Relaxed point defects in BaSr11Fe8O24 (Cm)

Each is one defect in a periodic cell, named by the atoms that it adds and removes. Nearby atoms may have rearranged, and its site needn't be the most stable one. Unless it was free, the lattice is the bulk crystal's, which may come from another functional.

One interstitial O atom (Ba2Fe16O49Sr22, net moment 0.7 μB), relaxed in r2SCAN+U with the lattice free:
89
Lattice="0.0001 -7.8193 -0.0006 -10.2686 1.9549 -0.008 -7.2957 9.7729 -15.3131" pbc="T T T"
Sr -7.282 2.015 -15.25
Sr -7.284 5.802 -15.251
O -15.793 5.856 -15.047
O -15.91 9.78 -14.983
Ba -13.916 3.922 -14.613
Ba -13.96 7.811 -14.626
O -11.497 7.815 -14.16
O -11.352 3.912 -14.128
Fe -9.528 3.912 -13.767
Fe -9.659 7.818 -13.793
O -9.435 1.831 -13.749
O -9.432 5.987 -13.749
O -7.768 3.91 -13.421
O -16.186 3.844 -13.04
Fe -16.023 5.861 -13.007
O -16.185 7.887 -13.034
Fe -15.895 9.778 -12.973
O -14.094 5.853 -12.572
O -14.036 1.968 -12.534
Sr -11.577 1.95 -12.161
Sr -11.603 5.867 -12.165
O -9.886 3.911 -11.873
O -9.675 7.82 -11.841
Sr -8.012 2.019 -11.538
Sr -8.013 5.802 -11.539
O -6.415 0.002 -11.172
O -6.289 3.91 -11.08
Sr -14.733 3.931 -10.79
Sr -14.722 7.797 -10.799
O -12.265 7.808 -10.328
O -12.321 3.924 -10.241
Fe -10.411 -0.004 -9.968
O -10.065 1.967 -9.928
Fe -10.463 3.914 -9.938
O -10.055 5.853 -9.926
Fe -6.393 -0.003 -9.189
O -6.736 1.952 -9.244
O -6.747 5.869 -9.248
Fe -6.372 3.914 -9.147
O -4.535 -0.012 -8.803
O -4.522 3.923 -8.728
Sr -12.375 1.951 -8.36
Sr -12.367 5.87 -8.346
O -10.446 0.001 -8.001
O -10.446 3.91 -7.981
Sr -8.774 1.954 -7.673
Sr -8.776 5.867 -7.671
O -7.133 0 -7.346
O -7.153 3.911 -7.338
Sr -5.205 -1.948 -6.974
Sr -5.206 1.95 -6.975
O -13.037 0.012 -6.504
O -13.04 3.898 -6.504
O -10.843 -1.949 -6.085
Fe -11.18 0.004 -6.149
O -10.827 1.951 -6.083
Fe -11.184 3.907 -6.149
O -7.481 -1.949 -5.438
Fe -7.131 -0.002 -5.374
O -7.464 1.95 -5.438
Fe -7.13 3.914 -5.371
O -5.267 -3.895 -5.016
O -5.266 -0.013 -5.015
Sr -2.842 -3.905 -4.537
Sr -2.84 -0.004 -4.538
O -11.198 0.001 -4.156
O -11.191 3.91 -4.173
Sr -9.524 1.954 -3.851
Sr -9.526 -1.953 -3.85
O -7.9 -3.909 -3.559
O -7.887 0.001 -3.55
Sr -5.933 -1.948 -3.17
Sr -5.939 1.949 -3.182
O -3.504 1.949 -2.765
O -3.484 -1.947 -2.665
Fe -1.663 -5.866 -2.354
Fe -1.626 -1.952 -2.307
O -1.294 -3.921 -2.215
O -1.288 0.013 -2.213
Fe -7.857 -3.914 -1.594
O -8.258 -1.947 -1.64
Fe -7.887 0.005 -1.572
O -8.262 1.948 -1.638
O -5.967 -3.923 -1.342
O -5.998 0.014 -1.3
Sr -3.533 -3.905 -0.719
Sr -3.539 -0.001 -0.713
O -1.846 -5.863 -0.343
O -1.637 -1.955 -0.294
